Relaxed structures from a DFT study of Y on In's site at the intrinsic stacking fault on (111) in InP (F-43m)

They can include metastable forms, forms that only their symmetry keeps from distorting, and reference structures, such as a clean host or a free molecule. Many lattices were held, and may come from another functional. Learned potentials proposed many of the starting structures, and made any amorphous part.

A periodic cell with the fault and a point defect at one site (95 In, 96 P and 1 Y atoms), relaxed in r2SCAN:
192
Lattice="12.6145 -7.283 0 0 14.566 0 0 0 27.4822" pbc="T T T"
P 6.307 -3.641 2.562
P 10.516 -3.643 2.568
P 0.001 0.001 2.566
P 4.205 0.001 2.566
P 8.409 0.001 2.562
P 2.103 3.642 2.566
P 6.305 3.64 2.568
P 10.513 3.642 2.562
P 0 7.282 2.562
P 4.206 7.283 2.562
P 8.411 7.284 2.562
P 2.103 10.929 2.568
In 8.409 -4.854 3.417
In 2.103 -1.21 3.427
In 6.308 -1.214 3.42
In 10.511 -1.213 3.417
In 0.004 2.426 3.427
In 4.202 2.426 3.427
In 8.411 2.429 3.418
In 2.103 6.07 3.42
In 6.309 6.07 3.417
In 10.512 6.07 3.42
In 0.001 9.709 3.417
In 4.205 9.71 3.418
P 8.406 -4.852 5.991
P 2.103 -1.208 6.003
P 6.307 -1.213 5.995
P 10.508 -1.212 5.991
P 0.005 2.425 6.003
P 4.2 2.425 6.003
P 8.414 2.431 5.991
P 2.103 6.069 5.995
P 6.312 6.071 5.991
P 10.513 6.07 5.995
P 0.001 9.706 5.991
P 4.204 9.707 5.991
In 10.508 -6.065 6.845
In 12.61 -2.425 6.844
In 6.312 1.218 6.845
In 10.513 1.214 6.85
In 4.211 4.858 6.845
In 6.307 8.497 6.85
In 0.001 12.133 6.844
In 4.205 12.133 6.845
In 8.409 -2.427 6.853
In 2.103 1.214 6.886
In 8.411 4.856 6.853
In 2.103 8.496 6.853
P 10.498 -6.062 9.416
P 8.41 -2.428 9.428
P 12.602 -2.419 9.416
P 6.321 1.221 9.417
P 10.512 1.214 9.423
P 4.218 4.863 9.416
P 8.41 4.855 9.428
P 2.102 8.497 9.428
P 6.307 8.497 9.423
P 0 12.123 9.416
P 4.205 12.123 9.417
P 2.103 1.214 9.469
In 10.511 -3.64 10.296
In 4.239 -0.019 10.27
In 8.414 0 10.289
In 12.613 0.004 10.289
In 6.31 3.643 10.296
In 10.51 3.638 10.289
In 2.103 3.681 10.269
In 4.207 7.287 10.289
In 8.405 7.283 10.289
In 12.581 7.264 10.269
In 2.103 10.923 10.296
In 6.31 10.921 10.289
P 4.311 -0.062 12.837
P 2.102 3.765 12.837
P 12.508 7.22 12.836
P 10.519 -3.646 12.877
P 8.438 -0.011 12.869
P 12.609 0.03 12.869
P 6.299 3.636 12.878
P 10.488 3.622 12.869
P 4.21 7.313 12.869
P 8.38 7.272 12.869
P 2.102 10.932 12.878
P 6.33 10.905 12.869
In 8.416 -2.432 13.736
In 12.601 -2.384 13.734
Y 2.102 1.214 13.686
In 6.351 1.202 13.734
In 10.512 1.214 13.746
In 12.582 4.822 13.734
In 4.217 4.899 13.734
In 8.401 4.85 13.736
In 2.102 8.504 13.736
In 6.307 8.497 13.746
In 10.468 8.485 13.734
In 4.235 12.105 13.735
P 4.207 -2.427 16.318
P 8.409 -2.428 16.317
P 6.308 1.21 16.318
P 10.512 1.213 16.325
P 0.002 4.857 16.318
P 4.202 4.857 16.318
P 8.409 4.855 16.317
P 12.611 4.855 16.318
P 2.102 8.496 16.318
P 6.307 8.497 16.325
P 10.511 8.494 16.317
P 2.103 1.214 16.383
In 6.307 -3.641 17.178
In 10.512 -3.642 17.171
In 4.211 -0.004 17.201
In 8.409 -0.001 17.178
In 2.102 3.649 17.2
In 6.306 3.641 17.171
In 10.511 3.642 17.178
In 0.001 7.283 17.178
In 4.203 7.282 17.178
In 8.41 7.282 17.178
In 12.607 7.279 17.2
In 2.102 10.925 17.171
P 10.513 -3.643 19.747
P 6.306 3.64 19.747
P 2.102 10.925 19.747
P 6.31 -3.643 19.753
P 4.215 -0.006 19.771
P 8.411 -0.003 19.753
P 10.509 3.641 19.753
P 2.102 3.653 19.771
P 0 7.285 19.753
P 4.203 7.285 19.753
P 8.407 7.28 19.753
P 12.605 7.277 19.77
In 8.412 -4.857 20.608
In 2.102 -1.215 20.61
In 6.316 -1.219 20.621
In 10.514 -1.216 20.608
In -0.001 2.428 20.61
In 4.205 2.428 20.61
In 8.407 2.426 20.608
In 2.102 6.079 20.621
In 6.304 6.067 20.608
In 10.504 6.064 20.62
In 0 9.713 20.608
In 4.205 9.713 20.608
P 8.41 -4.856 23.183
P 2.102 -1.215 23.185
P 6.311 -1.217 23.193
P 10.513 -1.215 23.183
P -0.001 2.427 23.185
P 4.205 2.428 23.185
P 8.408 2.427 23.183
P 2.102 6.073 23.193
P 6.306 6.068 23.183
P 10.508 6.067 23.193
P 0 9.712 23.183
P 4.205 9.712 23.183
In 10.512 -6.069 24.042
In 4.205 -2.428 24.043
In 8.414 -2.43 24.045
In 2.103 1.214 24.041
In 6.307 1.213 24.043
In 10.512 1.214 24.038
In 0 4.855 24.042
In 4.204 4.855 24.042
In 8.406 4.853 24.045
In 2.103 8.501 24.045
In 6.307 8.496 24.038
In 0 12.138 24.042
P 10.513 -6.069 26.616
P 4.205 -2.427 26.617
P 8.413 -2.429 26.618
P 2.103 1.214 26.616
P 6.307 1.214 26.617
P 10.512 1.214 26.613
P 0.001 4.855 26.616
P 4.205 4.855 26.617
P 8.408 4.854 26.618
P 2.103 8.5 26.618
P 6.307 8.497 26.613
P 0.001 12.139 26.617
In 6.308 -3.641 27.47
In 10.515 -3.643 27.475
In 0.001 0 27.473
In 4.205 0.001 27.474
In 8.41 0 27.47
In 2.103 3.641 27.473
In 6.306 3.64 27.476
In 10.512 3.641 27.47
In 0 7.283 27.47
In 4.205 7.283 27.47
In 8.41 7.283 27.47
In 2.103 10.927 27.476

A periodic cell with the fault and a point defect at one site (95 In, 96 P and 1 Y atoms), relaxed in r2SCAN:
192
Lattice="12.6145 -7.283 0 0 14.566 0 0 0 27.4822" pbc="T T T"
P 6.299 -3.637 2.555
P 10.513 -3.643 2.56
P 0 0 2.564
P 4.204 0 2.56
P 8.41 0 2.565
P 2.102 3.64 2.56
P 6.316 3.646 2.555
P 10.513 3.642 2.56
P 0 7.273 2.554
P 4.205 7.283 2.565
P 8.411 7.283 2.56
P 2.102 10.925 2.56
In 8.402 -4.85 3.402
In 2.103 -1.214 3.422
In 6.305 -1.212 3.42
In 10.512 -1.217 3.42
In 0.001 2.428 3.422
In 4.214 2.433 3.401
In 8.413 2.429 3.42
In 2.104 6.066 3.42
In 6.31 6.071 3.42
In 10.513 6.069 3.422
In 0.001 9.7 3.401
In 4.202 9.712 3.42
P 8.39 -4.844 5.972
P 2.1 -1.212 5.997
P 6.302 -1.212 5.995
P 10.513 -1.219 5.996
P 0 2.424 5.997
P 4.225 2.439 5.971
P 8.415 2.431 5.996
P 2.102 6.064 5.995
P 6.313 6.071 5.996
P 10.515 6.071 5.997
P 0 9.688 5.971
P 4.201 9.714 5.995
In 10.486 -6.053 6.829
In 2.13 1.23 6.828
In 0.001 12.107 6.828
In 4.201 -2.425 6.859
In 8.406 -2.424 6.85
In 6.313 1.216 6.85
In 10.512 1.209 6.85
In 0.001 4.851 6.859
In 4.21 4.859 6.85
In 8.414 4.858 6.859
In 2.103 8.491 6.85
In 6.303 8.499 6.85
P 10.424 -6.018 9.393
P 4.198 -2.424 9.436
P 8.387 -2.412 9.425
P 6.332 1.225 9.425
P 10.51 1.187 9.425
P 2.192 1.265 9.393
P 0 4.846 9.436
P 4.227 4.871 9.425
P 8.417 4.859 9.436
P 2.105 8.469 9.425
P 6.283 8.508 9.425
P 0 12.036 9.393
In 6.299 -3.637 10.297
In 10.482 -3.615 10.29
Y 0.001 0 10.304
In 4.243 0.013 10.289
In 8.41 0 10.299
In 6.316 3.646 10.297
In 10.504 3.603 10.289
In 2.133 3.667 10.289
In 0.001 7.273 10.297
In 4.205 7.283 10.299
In 8.373 7.295 10.29
In 2.111 10.885 10.29
P 6.308 -3.642 12.878
P 10.51 -3.643 12.875
P 4.205 0.002 12.875
P 8.41 0 12.878
P 2.105 3.64 12.875
P 6.307 3.641 12.878
P 10.514 3.64 12.875
P 0 7.283 12.878
P 4.205 7.283 12.878
P 8.41 7.285 12.875
P 2.101 10.923 12.875
P 0.001 0 12.985
In 4.204 -2.427 13.736
In 8.41 -2.428 13.739
In 6.307 1.213 13.739
In 10.512 1.214 13.739
In 0 4.854 13.736
In 4.204 4.855 13.739
In 8.411 4.855 13.735
In 2.103 8.497 13.739
In 6.307 8.496 13.739
In 10.496 -6.06 13.774
In 2.118 1.222 13.774
In 0 12.12 13.774
P 10.501 -6.063 16.348
P 4.204 -2.427 16.318
P 8.408 -2.427 16.32
P 2.114 1.22 16.348
P 6.309 1.215 16.32
P 10.512 1.211 16.32
P 0 4.853 16.318
P 4.207 4.856 16.32
P 8.412 4.856 16.318
P 2.103 8.495 16.32
P 6.306 8.498 16.32
P 0 12.125 16.348
In 6.306 -3.641 17.175
In 10.51 -3.633 17.186
In 0 0 17.168
In 4.214 -0.003 17.186
In 8.41 0 17.176
In 6.309 3.642 17.175
In 10.506 3.635 17.186
In 2.105 3.65 17.186
In 0 7.281 17.175
In 4.205 7.283 17.175
In 8.401 7.28 17.186
In 2.109 10.918 17.186
P 0 0 19.746
P 6.308 -3.642 19.75
P 10.512 -3.638 19.758
P 4.208 -0.002 19.758
P 8.41 0 19.75
P 2.102 3.645 19.758
P 6.307 3.641 19.75
P 10.509 3.64 19.758
P 0 7.283 19.75
P 4.205 7.283 19.75
P 8.407 7.281 19.758
P 2.106 10.922 19.758
In 8.41 -4.855 20.609
In 2.101 -1.213 20.607
In 6.31 -1.216 20.611
In 10.512 -1.21 20.611
In 0 2.426 20.607
In 4.205 2.428 20.609
In 8.407 2.426 20.611
In 2.102 6.073 20.611
In 6.304 6.067 20.611
In 10.514 6.07 20.607
In 0 9.71 20.609
In 4.208 9.709 20.611
P 8.41 -4.855 23.184
P 2.101 -1.213 23.181
P 6.309 -1.215 23.184
P 10.512 -1.212 23.184
P 0 2.426 23.181
P 4.205 2.428 23.184
P 8.408 2.427 23.184
P 2.103 6.071 23.184
P 6.306 6.068 23.184
P 10.514 6.07 23.181
P 0 9.71 23.184
P 4.207 9.71 23.184
In 10.512 -6.069 24.039
In 4.204 -2.427 24.035
In 8.411 -2.428 24.041
In 2.103 1.214 24.039
In 6.307 1.212 24.041
In 10.512 1.215 24.041
In 0 4.854 24.035
In 4.204 4.855 24.041
In 8.411 4.856 24.035
In 2.104 8.498 24.041
In 6.308 8.495 24.041
In 0 12.138 24.039
P 10.513 -6.07 26.613
P 4.203 -2.426 26.608
P 8.41 -2.427 26.615
P 2.102 1.213 26.613
P 6.308 1.213 26.615
P 10.512 1.214 26.615
P 0 4.852 26.608
P 4.205 4.856 26.615
P 8.412 4.857 26.608
P 2.103 8.497 26.615
P 6.307 8.496 26.615
P 0 12.139 26.613
In 6.304 -3.64 27.464
In 10.513 -3.642 27.469
In 0.001 0 27.472
In 4.205 -0.001 27.469
In 8.41 0 27.473
In 2.102 3.641 27.469
In 6.311 3.643 27.464
In 10.512 3.642 27.469
In 0 7.279 27.464
In 4.205 7.283 27.473
In 8.411 7.282 27.469
In 2.103 10.925 27.468

A periodic cell with the fault and a point defect at one site (95 In, 96 P and 1 Y atoms), relaxed in r2SCAN:
192
Lattice="12.6145 -7.283 0 0 14.566 0 0 0 27.4822" pbc="T T T"
P 6.31 -3.643 2.569
P 10.513 -3.642 2.568
P 0 0 2.566
P 4.204 0 2.568
P 8.41 0 2.563
P 2.102 3.641 2.568
P 6.304 3.64 2.57
P 10.512 3.642 2.568
P 0 7.286 2.569
P 4.205 7.283 2.563
P 8.41 7.283 2.568
P 2.102 10.925 2.568
In 8.412 -4.857 3.427
In 2.102 -1.213 3.425
In 6.308 -1.214 3.421
In 10.512 -1.213 3.421
In 0 2.427 3.425
In 4.203 2.426 3.427
In 8.41 2.427 3.421
In 2.103 6.07 3.421
In 6.307 6.069 3.421
In 10.513 6.07 3.425
In 0 9.713 3.427
In 4.205 9.71 3.421
P 8.414 -4.857 6.002
P 2.102 -1.214 6
P 6.309 -1.213 5.995
P 10.512 -1.214 5.995
P 0.001 2.426 6.001
P 4.202 2.425 6.002
P 8.411 2.427 5.995
P 2.104 6.069 5.995
P 6.308 6.07 5.995
P 10.514 6.07 6.001
P 0.001 9.714 6.002
P 4.205 9.71 5.995
In 4.207 -2.428 6.849
In 0.001 4.857 6.849
In 8.409 4.855 6.849
In 10.516 -6.071 6.864
In 8.41 -2.428 6.852
In 2.1 1.212 6.864
In 6.309 1.215 6.852
In 10.514 1.213 6.852
In 4.207 4.855 6.852
In 2.103 8.496 6.852
In 6.308 8.498 6.852
In 0.001 12.142 6.864
P 10.517 -6.071 9.44
P 4.209 -2.429 9.422
P 8.408 -2.427 9.425
P 2.1 1.212 9.439
P 6.311 1.215 9.425
P 10.514 1.211 9.425
P 0.001 4.859 9.422
P 4.209 4.856 9.425
P 8.408 4.854 9.422
P 2.104 8.494 9.425
P 6.306 8.498 9.425
P 0.001 12.142 9.44
In 6.309 -3.642 10.29
In 10.513 -3.636 10.282
In 0.001 0 10.323
In 4.211 -0.003 10.282
In 8.411 0 10.288
In 2.105 3.647 10.282
In 6.308 3.641 10.29
In 10.509 3.638 10.281
In 0.002 7.284 10.29
In 4.206 7.283 10.288
In 8.406 7.28 10.282
In 2.108 10.921 10.281
P 6.31 -3.643 12.871
P 10.514 -3.626 12.859
P 0.001 -0.001 12.913
P 4.22 -0.009 12.859
P 8.411 -0.001 12.867
P 6.307 3.64 12.871
P 10.499 3.633 12.859
P 2.103 3.658 12.859
P 0.001 7.285 12.871
P 4.206 7.282 12.867
P 8.397 7.274 12.859
P 2.118 10.916 12.859
In 10.479 -6.05 13.709
In 4.209 -2.43 13.737
In 8.409 -2.425 13.732
In 2.137 1.233 13.709
In 6.312 1.213 13.731
In 10.511 1.21 13.732
In 0.001 4.859 13.736
In 4.208 4.858 13.731
In 8.407 4.853 13.737
In 2.106 8.494 13.731
In 6.304 8.496 13.732
In 0.001 12.098 13.709
P 10.403 -6.006 16.276
P 4.2 -2.425 16.318
P 8.388 -2.409 16.312
P 6.335 1.223 16.312
P 10.507 1.185 16.312
P 2.212 1.276 16.276
P 0.001 4.849 16.317
P 4.228 4.873 16.312
P 8.416 4.858 16.318
P 2.109 8.468 16.312
P 6.28 8.506 16.312
P 0.001 12.012 16.275
Y 0 -0.001 17.111
In 6.302 -3.638 17.175
In 10.485 -3.608 17.173
In 4.249 0.008 17.172
In 8.41 0 17.184
In 6.314 3.645 17.175
In 10.498 3.6 17.172
In 2.131 3.674 17.172
In 0.001 7.276 17.175
In 4.205 7.282 17.184
In 8.367 7.29 17.172
In 2.118 10.883 17.172
P 4.205 -0.002 19.75
P 0 7.282 19.75
P 6.306 -3.641 19.75
P 10.513 -3.64 19.75
P -0.001 0 19.814
P 8.409 0 19.757
P 2.1 3.642 19.75
P 6.308 3.642 19.75
P 10.511 3.643 19.75
P 4.204 7.282 19.757
P 8.41 7.281 19.75
P 2.104 10.925 19.75
In 8.41 -4.856 20.605
In 2.107 -1.217 20.634
In 6.306 -1.214 20.611
In 10.513 -1.214 20.611
In 0 2.434 20.634
In 4.205 2.428 20.605
In 8.41 2.429 20.611
In 2.101 6.068 20.611
In 6.308 6.069 20.611
In 10.507 6.066 20.635
In 0 9.71 20.605
In 4.204 9.711 20.611
P 8.409 -4.856 23.182
P 2.111 -1.219 23.203
P 6.308 -1.216 23.186
P 10.512 -1.212 23.187
P -0.001 2.439 23.204
P 4.204 2.427 23.181
P 8.407 2.427 23.186
P 2.101 6.071 23.186
P 6.305 6.067 23.187
P 10.501 6.063 23.204
P 0 9.711 23.182
P 4.207 9.71 23.186
In 10.51 -6.068 24.044
In 8.412 -2.429 24.042
In 2.103 1.215 24.044
In 6.305 1.212 24.041
In 10.511 1.216 24.042
In 4.202 4.854 24.041
In 2.102 8.499 24.041
In 6.309 8.495 24.042
In -0.001 12.136 24.043
In 4.212 -2.432 24.054
In -0.001 4.865 24.054
In 8.401 4.85 24.054
P 10.511 -6.069 26.618
P 4.208 -2.43 26.626
P 8.411 -2.429 26.616
P 2.103 1.214 26.618
P 6.306 1.213 26.616
P 10.512 1.215 26.616
P 0 4.859 26.627
P 4.203 4.854 26.616
P 8.406 4.853 26.627
P 2.102 8.498 26.616
P 6.308 8.496 26.616
P 0 12.138 26.618
In 6.311 -3.644 27.478
In 10.512 -3.642 27.476
In 0 0 27.474
In 4.205 0 27.476
In 8.41 0 27.471
In 2.102 3.641 27.476
In 6.303 3.639 27.478
In 10.512 3.642 27.476
In 0 7.288 27.478
In 4.205 7.283 27.471
In 8.41 7.283 27.476
In 2.102 10.925 27.476

A periodic cell with the fault and a point defect at one site (95 In, 96 P and 1 Y atoms), relaxed in r2SCAN:
192
Lattice="12.6145 -7.283 0 0 14.566 0 0 0 27.4822" pbc="T T T"
In 4.22 -0.009 0.032
In 2.103 3.658 0.032
In 12.601 7.274 0.032
P 6.311 -3.642 2.569
P 10.513 -3.642 2.565
P 4.219 -0.008 2.599
P 8.412 -0.002 2.569
P 6.307 3.641 2.565
P 10.51 3.641 2.569
P 2.103 3.657 2.599
P 0.001 7.286 2.569
P 4.205 7.286 2.569
P 8.408 7.281 2.569
P 12.602 7.275 2.599
P 2.103 10.925 2.565
In 8.412 -4.857 3.425
In 12.613 -4.854 3.43
In 6.321 -1.221 3.442
In 10.516 -1.214 3.425
In 4.208 2.429 3.431
In 8.409 2.426 3.425
In 2.103 6.084 3.442
In 6.306 6.069 3.425
In 10.5 6.062 3.442
In 0 9.713 3.425
In 4.206 9.713 3.425
In 2.103 13.349 3.431
P 8.411 -4.856 6
P 2.103 -1.215 6.005
P 6.313 -1.216 6.014
P 10.514 -1.214 6
P 0 2.429 6.005
P 4.206 2.429 6.005
P 8.409 2.428 6
P 2.103 6.075 6.014
P 6.307 6.069 6
P 10.507 6.067 6.013
P 0.001 9.712 6
P 4.205 9.712 6
In 10.512 -6.069 6.861
In 4.206 -2.428 6.861
In 8.415 -2.43 6.864
In 2.103 1.214 6.859
In 6.309 1.215 6.861
In 10.513 1.214 6.855
In 0 4.857 6.861
In 4.206 4.856 6.861
In 8.405 4.853 6.864
In 2.103 8.503 6.864
In 6.308 8.498 6.855
In 0 12.139 6.861
P 10.512 -6.068 9.434
P 4.205 -2.427 9.434
P 8.412 -2.428 9.436
P 2.103 1.214 9.432
P 6.307 1.215 9.434
P 10.512 1.214 9.429
P 0 4.856 9.434
P 4.205 4.856 9.434
P 8.408 4.855 9.436
P 2.103 8.499 9.436
P 6.307 8.497 9.429
P 0 12.139 9.434
In 6.307 -3.642 10.292
In 10.513 -3.642 10.297
In 0.001 0.001 10.294
In 4.205 0.001 10.293
In 8.411 0.001 10.292
In 2.103 3.642 10.293
In 6.306 3.641 10.297
In 10.513 3.641 10.292
In -0.001 7.284 10.292
In 4.206 7.284 10.292
In 8.409 7.284 10.292
In 2.103 10.926 10.297
P 10.511 -3.641 12.876
P 0.001 0.001 12.873
P 4.204 0.001 12.873
P 8.41 0.002 12.871
P 12.612 0 12.872
P 2.102 3.641 12.873
P 6.308 3.642 12.876
P 10.513 3.64 12.871
P 4.207 7.283 12.871
P 8.409 7.285 12.871
P 2.102 10.924 12.876
P 6.305 10.923 12.871
In 10.512 -6.07 13.732
In 4.205 -2.427 13.732
In 8.406 -2.426 13.727
In 2.102 1.214 13.735
In 6.307 1.213 13.732
In 10.512 1.214 13.735
In 0 4.856 13.732
In 4.204 4.856 13.732
In 8.413 4.857 13.728
In 2.102 8.493 13.727
In 6.307 8.497 13.735
In -0.001 12.139 13.732
P 10.513 -6.069 16.311
P 4.204 -2.427 16.311
P 8.401 -2.423 16.306
P 2.102 1.214 16.315
P 6.306 1.214 16.311
P 10.512 1.214 16.315
P 0 4.854 16.311
P 4.205 4.854 16.311
P 8.419 4.86 16.306
P 2.102 8.487 16.306
P 6.307 8.497 16.315
P 0.001 12.139 16.311
In 2.103 10.914 17.15
In 6.305 -3.641 17.169
In 10.504 -3.637 17.15
In 0 0 17.171
In 4.205 0 17.17
In 8.408 0.002 17.169
In 2.103 3.642 17.17
In 6.316 3.646 17.15
In 10.515 3.642 17.169
In -0.001 7.28 17.169
In 4.206 7.28 17.169
In 8.412 7.285 17.169
P 6.303 -3.64 19.744
P 10.492 -3.63 19.72
P 0.003 0.001 19.745
P 4.203 0.001 19.744
P 8.406 0.002 19.744
P 2.103 3.638 19.744
P 10.516 3.643 19.744
P 6.327 3.652 19.72
P 0 7.278 19.744
P 4.205 7.278 19.744
P 8.414 7.285 19.744
P 2.102 10.9 19.72
In 8.405 -4.854 20.6
In 12.588 -4.84 20.574
In 6.305 -1.213 20.605
In 10.508 -1.211 20.6
In 4.232 2.442 20.574
In 8.414 2.429 20.6
In 2.103 6.065 20.605
In 6.312 6.071 20.599
In 10.516 6.07 20.605
In 0 9.705 20.6
In 4.206 9.705 20.6
In 2.103 13.32 20.574
P 12.527 -4.804 23.14
P 4.294 2.478 23.14
P 2.103 13.249 23.139
P 6.303 -1.212 23.182
P 10.493 -1.199 23.175
P 8.433 2.437 23.175
P 12.612 2.402 23.176
P 2.103 6.063 23.182
P 6.328 6.083 23.175
P 10.518 6.071 23.182
P 4.209 9.685 23.175
P 8.388 9.72 23.176
In 8.404 -2.424 24.041
In 12.59 -2.401 24.035
Y 2.103 1.213 24.044
In 6.344 1.221 24.034
In 10.512 1.213 24.046
In 12.605 4.82 24.034
In 4.23 4.881 24.034
In 8.417 4.859 24.041
In 2.104 8.489 24.041
In 6.308 8.496 24.046
In 10.478 8.505 24.034
In 4.216 12.102 24.034
P 10.514 -6.071 26.615
P 4.207 -2.426 26.614
P 8.411 -2.428 26.616
P 6.307 1.211 26.614
P 10.513 1.213 26.62
P 0.003 4.855 26.615
P 4.203 4.855 26.614
P 8.411 4.855 26.616
P 2.104 8.497 26.616
P 6.308 8.496 26.62
P 0 12.14 26.614
P 2.103 1.213 26.733
In 6.308 -3.641 27.475
In 10.514 -3.642 27.471
In 8.409 0 27.475
In 6.307 3.641 27.472
In 10.514 3.642 27.475
In 0.002 7.282 27.475
In 4.205 7.282 27.475
In 8.412 7.283 27.475
In 2.103 10.925 27.471

A periodic cell with the fault and a point defect at one site (95 In, 96 P and 1 Y atoms), relaxed in r2SCAN:
192
Lattice="12.6145 -7.283 0 0 14.566 0 0 0 27.4822" pbc="T T T"
Y 0 0.001 -0.002
P 6.307 -3.64 2.568
P 10.514 -3.641 2.566
P 4.204 0 2.566
P 8.41 0.001 2.571
P 2.101 3.642 2.566
P 6.308 3.643 2.568
P 10.512 3.644 2.566
P 0 7.284 2.568
P 4.205 7.284 2.571
P 8.412 7.282 2.566
P 2.104 10.927 2.566
P 0.001 0.001 2.686
In 8.411 -4.855 3.424
In 6.307 -1.213 3.427
In 10.512 -1.214 3.426
In 4.205 2.428 3.424
In 8.411 2.43 3.427
In 2.102 6.069 3.427
In 6.309 6.071 3.427
In 0.001 9.712 3.424
In 4.204 9.712 3.426
In 2.118 -1.222 3.467
In 0 2.445 3.466
In 10.498 6.062 3.467
P 8.41 -4.855 6
P 2.116 -1.221 6.033
P 6.309 -1.215 6.003
P 10.513 -1.21 6.002
P 0 2.445 6.033
P 4.204 2.428 6
P 8.407 2.428 6.003
P 2.102 6.073 6.003
P 6.305 6.068 6.002
P 10.498 6.062 6.033
P 0 9.712 6
P 4.207 9.711 6.002
In 10.51 -6.067 6.865
In 4.219 -2.435 6.876
In 8.412 -2.427 6.859
In 2.104 1.216 6.865
In 6.305 1.213 6.859
In 10.511 1.217 6.859
In 8.396 4.849 6.876
In 0 4.872 6.876
In 4.203 4.856 6.859
In 2.103 8.5 6.859
In 6.309 8.496 6.859
In 0 12.137 6.865
P 10.511 -6.068 9.438
P 4.21 -2.43 9.446
P 8.41 -2.427 9.433
P 2.103 1.215 9.438
P 6.306 1.214 9.433
P 10.512 1.216 9.433
P 0 4.862 9.446
P 4.204 4.856 9.433
P 8.404 4.853 9.446
P 2.102 8.498 9.433
P 6.308 8.497 9.433
P 0 12.138 9.438
In 6.313 -3.644 10.301
In 10.511 -3.64 10.297
In 0 0.001 10.296
In 4.206 0.001 10.297
In 8.41 0.001 10.294
In 2.103 3.643 10.297
In 6.302 3.639 10.301
In 10.512 3.642 10.297
In 0 7.29 10.301
In 4.205 7.284 10.294
In 8.409 7.284 10.297
In 2.103 10.924 10.297
P 6.309 -3.642 12.879
P 10.511 -3.641 12.876
P 0 0 12.876
P 4.205 0.001 12.876
P 8.409 0.001 12.874
P 2.103 3.642 12.876
P 6.305 3.641 12.88
P 10.512 3.641 12.876
P 0 7.286 12.88
P 4.204 7.283 12.874
P 8.409 7.284 12.876
P 2.101 10.924 12.876
In 10.512 -6.069 13.735
In 4.204 -2.427 13.732
In 8.41 -2.426 13.737
In 2.102 1.214 13.736
In 6.307 1.213 13.737
In 10.51 1.214 13.737
In -0.001 4.856 13.732
In 4.203 4.857 13.737
In 8.409 4.856 13.732
In 2.103 8.497 13.737
In 6.306 8.496 13.737
In 0 12.139 13.736
P 10.512 -6.069 16.315
P 4.202 -2.426 16.31
P 8.41 -2.427 16.316
P 2.102 1.214 16.315
P 6.308 1.214 16.317
P 10.511 1.213 16.316
P 0 4.853 16.31
P 4.205 4.856 16.317
P 8.412 4.857 16.31
P 2.103 8.497 16.316
P 6.306 8.497 16.316
P 0 12.139 16.315
In 6.304 -3.639 17.164
In 10.513 -3.641 17.168
In 0 0 17.172
In 4.204 0 17.168
In 8.41 0 17.173
In 2.102 3.642 17.168
In 6.311 3.644 17.165
In 10.512 3.642 17.168
In 0 7.279 17.165
In 4.205 7.283 17.173
In 8.41 7.283 17.168
In 2.103 10.925 17.168
P 6.298 -3.636 19.736
P 10.512 -3.642 19.742
P 0 0 19.746
P 4.204 0 19.742
P 8.41 0 19.748
P 2.102 3.641 19.742
P 6.316 3.647 19.737
P 10.513 3.642 19.742
P 0 7.273 19.737
P 4.205 7.283 19.748
P 8.411 7.283 19.742
P 2.102 10.925 19.742
In 8.401 -4.85 20.582
In 2.103 -1.214 20.603
In 6.305 -1.212 20.602
In 10.511 -1.217 20.602
In 0 2.428 20.603
In 4.213 2.433 20.583
In 8.413 2.429 20.602
In 2.103 6.066 20.602
In 6.31 6.072 20.602
In 10.512 6.069 20.603
In 0 9.701 20.583
In 4.202 9.712 20.602
P 8.39 -4.843 23.152
P 2.101 -1.212 23.178
P 6.303 -1.211 23.178
P 10.512 -1.218 23.178
P 0 2.425 23.178
P 4.225 2.44 23.154
P 8.413 2.432 23.178
P 2.101 6.065 23.178
P 6.311 6.072 23.178
P 10.515 6.071 23.178
P 0 9.688 23.153
P 4.201 9.713 23.177
In 10.485 -6.053 24.008
In 4.202 -2.426 24.039
In 8.406 -2.424 24.033
In 2.13 1.23 24.009
In 6.312 1.216 24.033
In 10.511 1.21 24.033
In 0 4.851 24.04
In 4.208 4.859 24.033
In 8.414 4.859 24.039
In 2.104 8.493 24.033
In 6.303 8.499 24.033
In 0 12.108 24.008
P 10.424 -6.018 26.573
P 4.199 -2.424 26.616
P 8.39 -2.412 26.609
P 6.33 1.225 26.609
P 10.509 1.19 26.609
P 2.191 1.266 26.574
P 0 4.85 26.616
P 4.225 4.871 26.609
P 8.415 4.859 26.616
P 2.105 8.472 26.609
P 6.284 8.507 26.609
P 0.001 12.036 26.574
In 6.301 -3.637 27.474
In 10.486 -3.614 27.468
In 4.241 0.01 27.468
In 8.409 0.001 27.479
In 6.314 3.646 27.475
In 10.502 3.607 27.468
In 2.128 3.669 27.468
In 0 7.276 27.475
In 4.205 7.283 27.478
In 8.374 7.293 27.468
In 2.113 10.889 27.468
